Relaxed crystal structures

SrGeSe2 (P21/c), relaxed in r2SCAN+rVV10:
{"group": "P2_1/c", "cell": {"a": 6.146, "b": 12.013, "c": 6.082, "beta": 89.13}, "sites": [["Sr", "4e", 0.7484, 0.1219, 0.4812], ["Ge", "4e", 0.2918, 0.1302, 0.0167], ["Se", "4e", 0.2524, 0.1369, 0.4404], ["Se", "4e", 0.7023, 0.1236, -0.0161]]}
